Relaxed structures from a DFT study of these cases:
- Al on Ga's site with added H near the interface of amorphous HfO2 on amorphous InGa3Zn2O8
- Al on Ga's site near the interface of amorphous HfO2 on amorphous InGa3Zn2O8

They can include metastable forms and reference structures, such as a clean host or a free molecule. Learned potentials proposed many of the starting structures, and made any amorphous part.

A periodic cell (Ga30HHf40In10O160Zn20, charge +1), relaxed in r2SCAN:
261
Lattice="11 0 0 0 11 0 0 0 25.96" pbc="T T T"
O 6.253 8.409 0.009
Ga 0.858 4.845 0.177
O 0.621 1.325 0.368
Ga 1.799 9.366 0.543
O 4.503 5.742 0.743
O 4.257 10.992 0.658
O 10.271 5.842 0.942
O 0.464 8.116 0.851
O 3.426 8.455 0.912
Zn 4.774 1.885 0.971
In 9.74 2.436 1.081
O 7.708 9.957 1.306
Zn 7.289 0.853 1.679
O 1.817 5.519 1.668
O 7.17 5.854 1.7
Zn 7.078 7.968 1.757
In 9.798 9.801 1.798
O 1.068 10.385 1.945
Ga 1.409 1.294 2.108
O 6.224 2.626 2.13
Zn 5.687 4.573 2.053
Ga 4.486 9.77 2.077
O 3.161 2.026 2.171
Ga 0.501 6.789 2.262
O 9.014 7.771 2.335
O 0.589 3.031 2.354
O 9.338 0.855 2.458
Ga 8.889 5.636 2.516
In 3.46 6.757 2.464
O 8.932 3.742 2.559
Zn 2.603 3.841 2.661
O 5.225 8.071 2.845
O 5.774 0.059 2.937
O 1.711 7.865 3.148
O 4.214 4.866 3.366
O 3.364 10.163 3.499
Zn 7.554 2.901 3.591
O 10.592 5.813 3.562
Zn 4.059 1.021 3.679
Ga 1.515 9.67 3.727
Ga 0.123 4.062 3.846
O 10.313 9.64 3.963
O 1.175 0.769 4.067
O 8.169 6.064 4.287
Ga 6.786 10.665 4.395
In 10.089 0.788 4.479
In 9.076 7.955 4.484
O 1.863 4.174 4.563
Ga 5.482 7.895 4.676
O 7.118 8.905 4.684
O 8.043 0.968 4.937
O 3.409 6.831 4.862
O 10.217 2.961 5.015
O 6.615 3.566 5.087
Ga 3.41 5.001 5.137
O 3.707 1.922 5.292
Ga 7.198 5.209 5.54
O 1.61 9.313 5.588
O 5.88 6.46 5.714
O 5.864 0.295 5.869
In 1.867 1.328 5.993
Zn 5.077 2.923 6.129
Ga 2.714 7.978 6.076
O 4.529 8.704 6.231
O 9.718 7.935 6.468
O 10.801 0.341 6.565
Ga 7.431 1.109 6.741
Zn 0.023 9.336 6.694
Ga 10.408 3.428 6.769
O 4.046 4.516 6.819
Ga 4.617 10.446 6.84
O 1.024 2.704 7.307
O 7.947 5.188 7.252
O 10.533 5.174 7.263
O 2.991 0.055 7.382
Zn 5.622 7.303 7.384
O 6.31 2.332 7.56
O 9.072 2.337 7.566
Ga 9.132 6.606 7.598
O 2.026 7.438 7.701
O 8.278 10.782 7.812
Ga 9.905 0.663 8.194
O 7.393 7.62 8.22
Zn 0.918 5.889 8.272
O 5.762 10.226 8.307
In 7.703 3.634 8.671
Ga 4.147 4.734 8.725
O 0.411 9.809 8.671
Ga 7.515 9.368 8.829
O 4.528 6.71 8.858
Ga 2.211 10.352 8.903
Zn 1.679 2.681 9.025
O 3.691 2.933 9.149
H 5.413 10.758 9.054
Zn 5.385 1.959 9.231
O 10.197 6.896 9.208
Ga 2.825 7.4 9.439
O 5.953 4.629 9.497
O 2.374 5.468 9.584
O 3.434 9.177 9.652
O 1.893 0.795 9.954
O 9.864 1.018 10.03
Ga 10.727 8.677 10.01
O 7.114 2.114 10.137
In 6.311 6.639 10.145
O 8.947 9.32 10.127
O 4.74 0.564 10.415
O 8.852 4.182 10.437
O 6.395 8.897 10.428
O 1.328 7.806 10.604
Ga 9.552 5.886 10.692
O 1.14 3.152 10.779
Ga 4.779 9.779 10.854
Ga 8.262 0.954 11.007
Zn 0.433 0.419 11.118
In 3.281 1.96 11.17
O 8.118 6.873 11.154
Ga 1.861 4.814 11.425
Zn 7.32 3.535 11.628
O 3.554 3.997 11.687
O 10.973 5.317 11.691
Ga 7.926 8.826 11.675
O 0.074 9.586 11.843
O 5.091 6.705 11.852
In 10.313 3.125 12.055
O 7.625 10.7 12.19
O 8.396 2.095 12.5
Ga 4.732 5.07 12.511
Ga 1.135 8.025 12.495
O 4.623 9.405 12.568
O 0.04 1.266 12.819
O 2.115 6.308 12.809
O 2.908 0.935 12.915
O 6.239 4.151 12.984
O 1.284 3.701 13.348
Zn 5.754 7.97 13.269
O 10.598 7.401 13.411
O 7.637 8.251 13.372
Zn 10.4 10.392 13.474
Zn 3.433 10.206 13.731
O 9.697 4.197 13.807
Hf 0.245 5.51 13.881
O 2.118 8.617 14.042
Hf 7.417 0.789 14.104
Hf 1.619 1.923 14.109
O 4.289 5.257 14.351
Zn 8.951 7.473 14.559
O 5.749 2.025 14.707
Hf 3.173 6.93 14.725
O 8.939 10.667 14.722
O 4.925 7.925 15.003
O 0.552 10.775 15.039
Hf 5.703 4.014 15.058
O 8.489 2.126 15.33
O 6.128 10.61 15.28
O 1.659 5.673 15.366
O 3.081 2.474 15.487
O 7.302 5.055 15.594
O 10.062 5.945 15.611
O 3.272 10.601 15.591
O 0.457 2.164 15.758
Hf 9.106 4.09 15.811
Hf 9.966 0.847 16.098
Hf 4.618 0.992 16.129
O 7.95 7.887 16.16
Hf 1.531 9.453 16.209
Hf 6.167 8.865 16.457
O 2.698 7.689 16.607
O 10.98 8.088 16.707
O 5.385 3.949 17.038
O 10.95 4.104 17.041
Hf 0.673 6.186 17.089
Hf 1.843 2.99 17.154
O 10.158 10.374 17.481
O 5.962 1.214 17.614
O 5.478 7.19 17.574
O 8.43 4.266 17.723
Hf 6.842 5.626 17.814
Hf 9.134 8.49 17.751
O 9.528 1.823 17.868
O 3.5 1.862 17.885
O 4.939 9.723 17.934
O 7.502 9.708 17.904
O 2.126 10.078 17.936
O 2.176 4.828 18.01
Hf 3.679 8.082 18.452
O 1.055 1.786 18.563
O 8.236 6.845 18.685
Hf 5.276 2.841 18.811
Hf 10.055 3.642 18.9
O 10.743 5.758 18.905
O 1.652 7.511 18.992
Hf 10.071 0.411 19.247
Hf 6.411 10.945 19.227
Hf 2.676 0.504 19.33
O 6.081 4.762 19.43
O 10.133 8.444 19.546
O 3.832 6.449 19.675
O 6.92 2.095 19.796
Hf 1.778 5.621 19.93
O 4.632 0.938 19.992
O 3.26 9.421 20.101
O 8.363 10.807 20.119
O 0.768 10.799 20.195
O 0.728 3.897 20.319
O 8.862 4.526 20.275
O 9.859 2.078 20.442
O 4.177 3.444 20.431
Hf 9.458 6.502 20.456
Hf 0.965 8.777 20.519
O 6.136 9.747 20.925
O 2.366 1.601 21.133
Hf 4.737 5.323 21.185
Hf 7.604 3.262 21.28
O 0.404 6.788 21.27
O 8.048 7.686 21.319
Hf 0.556 2.276 21.518
O 2.655 5.589 21.752
Hf 8.096 9.631 21.805
Hf 4.371 9.046 21.871
O 10.264 9.46 21.934
Hf 4.208 2.012 22.003
O 6.635 4.905 21.987
O 5.284 7.179 22.017
O 2.277 8.438 22.149
O 6.223 2.142 22.501
O 9.131 5.731 22.496
O 4.234 10.966 22.522
O 8.707 2.795 22.917
O 4.239 3.973 22.901
Hf 7.224 6.685 22.953
O 0.485 3.468 23.113
Hf 1.626 6.764 23.078
O 0.423 0.932 23.221
O 7.151 8.726 23.47
O 8.659 10.762 23.482
Hf 10.658 10.15 23.737
Hf 9.672 4.352 23.839
O 3.169 1.718 24.015
O 0.334 8.206 23.976
O 4.255 8.921 24.017
Hf 7.101 2.209 24.396
O 3.087 6.352 24.414
O 0.297 5.787 24.505
O 5.778 5.964 24.47
Hf 3.918 10.861 24.554
O 6.068 0.321 24.702
Hf 1.269 2.17 24.656
Hf 4.133 4.479 24.784
O 8.428 6.67 24.755
O 1.91 10.303 24.944
O 8.026 3.958 25.015
Hf 7.487 9.948 25.132
O 5.425 3.01 25.402
Hf 10.178 7.356 25.386
Hf 4.615 7.454 25.358
O 10.668 3.493 25.512
O 2.323 3.816 25.479
O 9.592 9.425 25.489
Zn 7.206 5.495 25.797
O 8.213 1.31 25.88

A periodic cell (Ga30HHf40In10O160Zn20, charge -1), relaxed in r2SCAN:
261
Lattice="11 0 0 0 11 0 0 0 25.96" pbc="T T T"
Ga 0.834 4.854 0.166
O 0.595 1.302 0.335
Ga 1.802 9.333 0.527
O 4.282 10.972 0.642
O 4.504 5.734 0.67
O 0.581 7.979 0.748
O 10.232 5.825 0.93
O 3.456 8.451 0.874
Zn 4.758 1.874 0.976
In 9.694 2.436 1.068
O 7.659 9.963 1.317
O 1.802 5.506 1.639
Zn 7.261 0.846 1.733
O 7.153 5.858 1.688
Zn 7.052 7.969 1.794
In 9.749 9.825 1.835
O 0.994 10.327 1.896
Ga 1.36 1.259 2.097
O 3.118 2.005 2.125
O 6.215 2.602 2.116
Zn 5.721 4.546 2.064
Ga 4.501 9.759 2.087
O 0.54 3.006 2.324
Ga 0.47 6.762 2.25
O 9.019 7.788 2.313
In 3.443 6.788 2.384
O 9.307 0.868 2.464
Ga 8.854 5.612 2.523
O 8.889 3.723 2.562
Zn 2.566 3.823 2.584
O 5.224 8.056 2.85
O 5.739 0.039 2.994
O 1.673 7.842 3.129
O 4.201 4.909 3.256
O 3.302 10.141 3.436
O 10.538 5.797 3.542
Zn 7.562 2.808 3.628
Zn 4 0.988 3.666
Ga 1.467 9.642 3.718
Ga 0.086 4.044 3.822
O 1.153 0.734 4.02
O 10.297 9.635 3.985
O 8.103 6.071 4.273
O 1.838 4.278 4.432
In 10.069 0.794 4.51
In 9.038 7.949 4.495
Ga 6.711 10.624 4.487
Ga 5.422 7.817 4.73
O 7.06 8.849 4.714
O 3.455 6.934 4.825
O 7.991 0.974 4.926
O 10.218 2.962 5.029
O 6.557 3.568 5.035
Ga 3.4 5.079 4.957
O 3.663 1.925 5.245
Ga 7.196 5.173 5.552
O 1.618 9.32 5.597
O 5.789 6.332 5.757
O 5.867 0.222 6.015
In 1.901 1.151 6.012
Zn 5.098 2.81 6.093
Ga 2.755 8.02 6.141
O 4.579 8.63 6.402
O 9.714 7.911 6.467
O 10.845 0.362 6.567
O 3.824 4.406 6.64
Zn 10.993 9.335 6.678
Ga 7.469 1.097 6.776
Ga 10.508 3.398 6.792
H 3.038 3.874 6.875
Ga 4.754 10.328 7.149
O 1.219 2.78 7.234
O 7.895 5.198 7.29
O 10.534 5.156 7.289
O 3.054 10.994 7.425
Zn 5.62 7.122 7.478
O 9.163 2.327 7.601
O 6.336 2.358 7.556
Ga 9.128 6.598 7.619
O 2.08 7.407 7.742
O 8.34 10.761 7.802
Ga 9.954 0.632 8.255
Zn 0.935 5.886 8.286
O 7.373 7.632 8.289
In 7.746 3.6 8.686
O 0.386 9.834 8.662
O 5.794 10.411 8.653
Ga 7.461 9.428 8.877
Ga 2.205 10.31 8.916
Zn 1.726 2.63 9.022
O 4.574 6.528 9.035
O 3.785 2.877 9.143
Zn 5.496 1.507 9.153
O 10.223 6.912 9.213
Ga 4.221 4.639 9.534
Ga 2.864 7.388 9.492
O 3.501 9.163 9.591
O 2.313 5.502 9.705
O 6.143 4.587 9.913
O 1.946 0.763 9.982
Ga 10.719 8.696 10.009
O 9.934 1.055 10.106
O 7.202 2.019 10.055
In 6.433 6.702 10.244
O 8.965 9.364 10.153
O 8.928 4.158 10.457
O 6.467 8.874 10.547
O 1.344 7.905 10.63
Ga 9.601 5.88 10.679
Ga 4.89 9.911 10.694
O 4.858 0.739 10.796
O 1.246 3.129 10.817
Ga 8.302 0.936 11.034
Zn 0.499 0.458 11.189
In 3.305 2.002 11.188
O 8.244 6.898 11.266
Zn 7.154 3.499 11.507
O 3.718 4.195 11.473
Ga 1.855 4.838 11.501
O 10.988 5.313 11.729
Ga 8.011 8.841 11.737
O 5.166 6.761 11.927
O 0.081 9.653 11.914
In 10.238 3.136 11.979
O 7.724 10.703 12.265
O 4.513 9.425 12.417
O 8.307 2.139 12.513
Ga 1.143 8.106 12.518
Ga 4.829 5.146 12.58
O 2.132 6.395 12.836
O 0.041 1.367 12.88
O 2.885 1.031 12.975
O 6.252 4.112 13.047
Zn 5.721 8.157 13.233
O 1.493 3.851 13.31
O 10.613 7.438 13.437
O 7.622 8.294 13.432
Zn 10.358 10.457 13.5
Zn 3.46 10.273 13.664
O 9.841 4.128 13.855
Hf 0.265 5.56 13.884
Hf 7.425 0.848 14.105
Hf 1.638 2.075 14.093
O 2.121 8.665 14.09
O 4.267 5.257 14.375
Zn 8.948 7.505 14.565
O 5.746 2.033 14.746
Hf 3.181 6.965 14.717
O 8.906 10.71 14.775
O 4.922 7.966 14.996
Hf 5.685 4.015 15.082
O 0.471 10.733 15.101
O 6.114 10.626 15.288
O 8.501 2.167 15.353
O 1.661 5.708 15.377
O 3.113 2.536 15.518
O 7.288 5.073 15.602
O 10.053 5.985 15.609
O 3.271 10.632 15.552
O 0.511 2.147 15.778
Hf 9.104 4.13 15.802
Hf 9.967 0.869 16.121
Hf 4.614 0.993 16.14
O 7.95 7.902 16.183
Hf 1.564 9.471 16.171
Hf 6.168 8.883 16.446
O 2.704 7.687 16.619
O 10.986 8.123 16.73
O 10.953 4.12 17.028
O 5.395 3.965 17.071
Hf 0.676 6.223 17.087
Hf 1.853 3.005 17.172
O 10.087 10.405 17.528
O 5.96 1.22 17.633
O 5.474 7.2 17.573
O 8.434 4.286 17.719
Hf 6.838 5.639 17.819
Hf 9.13 8.513 17.762
O 3.498 1.872 17.904
O 9.531 1.851 17.896
O 4.925 9.735 17.927
O 7.476 9.705 17.934
O 2.134 10.114 17.916
O 2.177 4.848 18.016
Hf 3.681 8.094 18.445
O 1.047 1.811 18.589
O 8.23 6.857 18.691
Hf 5.278 2.85 18.825
Hf 10.057 3.66 18.89
O 10.743 5.775 18.895
O 1.651 7.529 18.993
Hf 6.407 10.954 19.241
Hf 10.066 0.437 19.274
Hf 2.667 0.513 19.335
O 6.072 4.781 19.44
O 10.132 8.449 19.557
O 3.83 6.466 19.683
O 6.921 2.102 19.804
Hf 1.779 5.641 19.927
O 4.626 0.944 20.005
O 3.251 9.432 20.1
O 8.358 10.824 20.138
O 8.844 4.532 20.245
O 0.77 10.802 20.191
O 0.719 3.925 20.319
O 4.167 3.454 20.431
Hf 9.459 6.504 20.441
O 9.839 2.107 20.476
Hf 0.962 8.785 20.522
O 6.138 9.758 20.951
O 2.353 1.626 21.139
Hf 4.736 5.327 21.189
Hf 7.626 3.261 21.288
O 0.405 6.798 21.262
O 8.054 7.697 21.307
Hf 0.547 2.319 21.532
O 2.649 5.593 21.748
Hf 8.109 9.635 21.821
Hf 4.363 9.052 21.864
O 10.267 9.492 21.933
Hf 4.199 2.02 22.007
O 6.638 4.899 21.981
O 5.296 7.188 22.008
O 2.272 8.443 22.154
O 9.137 5.71 22.436
O 6.219 2.14 22.49
O 4.201 10.97 22.511
O 4.238 3.98 22.897
Hf 7.243 6.674 22.929
O 8.684 2.827 22.954
O 0.452 3.496 23.122
Hf 1.615 6.763 23.076
O 0.42 0.942 23.214
O 7.229 8.696 23.5
O 8.67 10.77 23.496
Hf 10.663 10.16 23.75
Hf 9.618 4.407 23.892
O 0.285 8.196 23.939
O 3.152 1.719 24.016
O 4.28 8.929 23.997
Hf 7.086 2.189 24.398
O 5.8 5.958 24.432
O 3.099 6.366 24.38
O 0.294 5.791 24.498
Hf 3.902 10.863 24.549
O 6.049 0.302 24.654
Hf 1.245 2.188 24.652
O 8.488 6.489 24.696
Hf 4.124 4.481 24.792
O 1.903 10.268 24.92
O 8.018 3.895 25.101
Hf 7.486 9.973 25.157
Hf 4.649 7.453 25.323
O 5.404 2.994 25.383
Hf 10.165 7.362 25.389
O 10.654 3.49 25.51
O 2.309 3.826 25.462
O 9.59 9.405 25.513
Zn 7.175 5.468 25.797
O 8.183 1.24 25.862
O 6.302 8.371 25.943

A periodic cell (Ga30HHf40In10O160Zn20, charge +1), relaxed in r2SCAN:
261
Lattice="11 0 0 0 11 0 0 0 25.96" pbc="T T T"
O 6.24 8.409 0.009
Ga 0.835 4.855 0.134
O 0.599 1.303 0.355
Ga 1.782 9.355 0.53
O 4.495 5.738 0.691
O 4.282 10.969 0.662
O 0.452 8.098 0.842
O 10.236 5.843 0.92
O 3.418 8.448 0.886
Zn 4.761 1.868 0.959
In 9.729 2.417 1.069
O 7.686 9.954 1.309
O 1.79 5.519 1.619
Zn 7.273 0.831 1.713
O 7.152 5.837 1.679
Zn 7.04 7.962 1.768
In 9.772 9.787 1.811
O 1.032 10.353 1.937
Zn 5.68 4.55 1.984
Ga 1.383 1.258 2.105
O 3.134 2.005 2.146
O 6.209 2.605 2.122
Ga 4.496 9.748 2.086
Ga 0.472 6.767 2.248
O 0.557 2.992 2.341
O 8.968 7.767 2.348
In 3.444 6.776 2.373
O 9.324 0.845 2.469
Ga 8.857 5.632 2.504
O 8.938 3.732 2.568
Zn 2.543 3.827 2.568
O 5.217 8.044 2.862
O 5.762 0.03 2.993
O 1.69 7.824 3.143
O 4.192 4.888 3.254
O 10.539 5.807 3.54
O 3.333 10.13 3.475
Zn 7.542 2.887 3.568
Zn 4.022 0.986 3.661
Ga 1.494 9.626 3.721
Ga 0.057 4.042 3.809
O 10.293 9.607 3.99
O 1.156 0.719 4.059
O 8.117 6.036 4.293
O 1.812 4.272 4.439
In 10.071 0.772 4.492
In 9.028 7.927 4.494
Ga 6.715 10.592 4.482
Ga 5.418 7.784 4.73
O 7.049 8.821 4.743
O 3.471 6.909 4.838
Ga 3.382 5.054 4.942
O 8.017 0.888 4.96
O 10.221 2.938 5.026
O 6.614 3.517 5.077
O 3.663 1.902 5.256
Ga 7.205 5.148 5.564
O 1.619 9.292 5.603
O 5.804 6.308 5.764
O 5.849 0.203 5.997
In 1.904 1.123 6.009
Zn 5.109 2.783 6.079
Ga 2.756 7.991 6.138
O 4.576 8.6 6.411
O 9.71 7.876 6.467
O 10.843 0.326 6.573
O 3.848 4.386 6.617
Zn 10.992 9.298 6.668
Ga 7.452 1.053 6.767
Ga 10.508 3.368 6.782
H 3.075 3.848 6.869
Ga 4.751 10.303 7.135
O 1.202 2.723 7.237
O 10.542 5.112 7.314
O 7.912 5.166 7.302
O 3.049 10.961 7.413
Zn 5.612 7.094 7.478
O 6.339 2.322 7.551
O 9.16 2.298 7.586
Ga 9.128 6.573 7.626
O 2.083 7.368 7.733
O 8.329 10.724 7.789
Ga 9.936 0.6 8.226
Zn 0.929 5.866 8.307
O 7.37 7.599 8.277
O 0.396 9.784 8.646
O 5.796 10.384 8.631
In 7.749 3.56 8.681
Ga 7.455 9.393 8.868
Ga 2.203 10.278 8.906
Zn 1.739 2.619 9.011
O 4.572 6.504 9.031
Zn 5.49 1.495 9.148
O 3.787 2.867 9.127
O 10.22 6.885 9.208
Ga 4.222 4.617 9.548
Ga 2.862 7.358 9.487
O 3.499 9.133 9.57
O 2.319 5.475 9.703
O 1.934 0.741 9.942
O 6.147 4.568 9.878
O 7.201 1.993 10.043
Ga 10.722 8.681 10.016
O 9.935 1.003 10.055
O 8.962 9.325 10.127
In 6.422 6.677 10.249
O 8.93 4.137 10.422
O 6.464 8.851 10.523
O 1.343 7.868 10.614
Ga 9.598 5.853 10.681
Ga 4.886 9.888 10.683
O 4.822 0.715 10.756
O 1.259 3.104 10.795
Ga 8.322 0.927 11.021
Zn 0.501 0.433 11.161
In 3.278 1.976 11.192
O 8.236 6.872 11.24
Zn 7.164 3.482 11.501
O 3.724 4.16 11.468
Ga 1.856 4.801 11.516
O 10.983 5.272 11.713
Ga 8.009 8.827 11.724
O 5.14 6.735 11.905
O 0.075 9.617 11.88
In 10.242 3.136 12.009
O 7.734 10.687 12.232
O 4.529 9.405 12.401
O 8.322 2.131 12.482
Ga 1.141 8.061 12.509
Ga 4.816 5.127 12.592
O 0.005 1.332 12.819
O 2.132 6.343 12.823
O 2.838 0.967 12.938
O 6.266 4.118 13.02
Zn 5.723 8.127 13.225
O 1.448 3.78 13.294
O 10.603 7.395 13.401
O 7.627 8.263 13.409
Zn 10.375 10.436 13.484
Zn 3.464 10.234 13.656
O 9.809 4.133 13.851
Hf 0.266 5.529 13.893
Hf 7.416 0.822 14.103
Hf 1.593 1.987 14.103
O 2.113 8.632 14.063
O 4.283 5.234 14.383
Zn 8.935 7.449 14.562
O 5.729 2.025 14.726
Hf 3.185 6.946 14.726
O 8.93 10.695 14.747
O 4.926 7.948 14.98
O 0.546 10.82 15.047
Hf 5.737 4.01 15.076
O 8.466 2.148 15.34
O 6.128 10.615 15.262
O 1.667 5.681 15.38
O 3.052 2.456 15.502
O 3.296 10.579 15.539
O 7.333 5.062 15.598
O 10.066 5.963 15.608
O 0.417 2.228 15.744
Hf 9.139 4.093 15.829
Hf 9.958 0.872 16.105
Hf 4.604 0.98 16.13
O 7.948 7.878 16.176
Hf 1.552 9.478 16.166
Hf 6.172 8.874 16.439
O 2.699 7.692 16.605
O 10.987 8.118 16.698
O 5.399 3.974 17.049
O 10.961 4.139 17.064
Hf 0.688 6.224 17.097
Hf 1.837 3.01 17.158
O 10.137 10.398 17.488
O 5.96 1.227 17.608
O 5.477 7.205 17.564
O 8.441 4.287 17.735
Hf 9.136 8.51 17.746
Hf 6.853 5.646 17.813
O 3.501 1.882 17.89
O 9.525 1.852 17.873
O 4.935 9.742 17.909
O 7.498 9.72 17.896
O 2.139 10.109 17.902
O 2.189 4.845 18.017
Hf 3.683 8.098 18.438
O 1.049 1.799 18.557
O 8.239 6.864 18.694
Hf 5.277 2.856 18.805
Hf 10.061 3.663 18.91
O 10.75 5.782 18.912
O 1.652 7.527 18.982
Hf 10.068 0.43 19.247
Hf 6.411 10.959 19.214
Hf 2.679 0.513 19.318
O 6.087 4.781 19.432
O 10.135 8.459 19.543
O 3.835 6.472 19.673
O 6.92 2.109 19.79
Hf 1.782 5.636 19.926
O 4.634 0.948 19.988
O 3.256 9.439 20.086
O 8.359 10.823 20.115
O 0.769 10.811 20.184
O 0.736 3.911 20.322
O 8.867 4.543 20.285
O 9.861 2.094 20.446
O 4.179 3.457 20.424
Hf 9.459 6.521 20.454
Hf 0.963 8.792 20.509
O 6.132 9.758 20.911
O 2.37 1.608 21.126
Hf 4.74 5.336 21.176
Hf 7.601 3.274 21.274
O 0.403 6.806 21.268
O 8.051 7.707 21.319
Hf 0.563 2.285 21.513
O 2.657 5.605 21.747
Hf 8.087 9.651 21.803
Hf 4.369 9.061 21.853
O 10.255 9.48 21.931
Hf 4.211 2.02 21.992
O 6.635 4.917 21.983
O 5.283 7.194 22.008
O 2.275 8.455 22.138
O 6.222 2.151 22.498
O 9.128 5.745 22.501
O 4.234 10.975 22.518
O 8.703 2.794 22.909
O 4.236 3.977 22.889
Hf 7.221 6.7 22.941
O 0.488 3.467 23.112
Hf 1.621 6.782 23.064
O 0.425 0.933 23.212
O 7.132 8.745 23.464
O 8.651 10.774 23.487
Hf 10.646 10.162 23.735
Hf 9.669 4.345 23.822
O 3.17 1.722 24.02
O 0.331 8.221 23.972
O 4.246 8.929 23.998
Hf 7.096 2.213 24.395
O 5.774 5.969 24.442
O 3.074 6.353 24.401
O 0.281 5.795 24.481
Hf 3.921 10.866 24.55
O 6.061 0.329 24.695
Hf 1.264 2.16 24.655
O 8.403 6.705 24.749
Hf 4.118 4.479 24.772
O 1.916 10.31 24.947
O 8.024 3.964 25.005
Hf 7.476 9.953 25.134
Hf 4.618 7.458 25.314
O 5.418 3.019 25.405
Hf 10.163 7.364 25.37
O 10.658 3.485 25.502
O 2.311 3.813 25.47
O 9.58 9.429 25.492
Zn 7.202 5.508 25.771
O 8.194 1.311 25.89
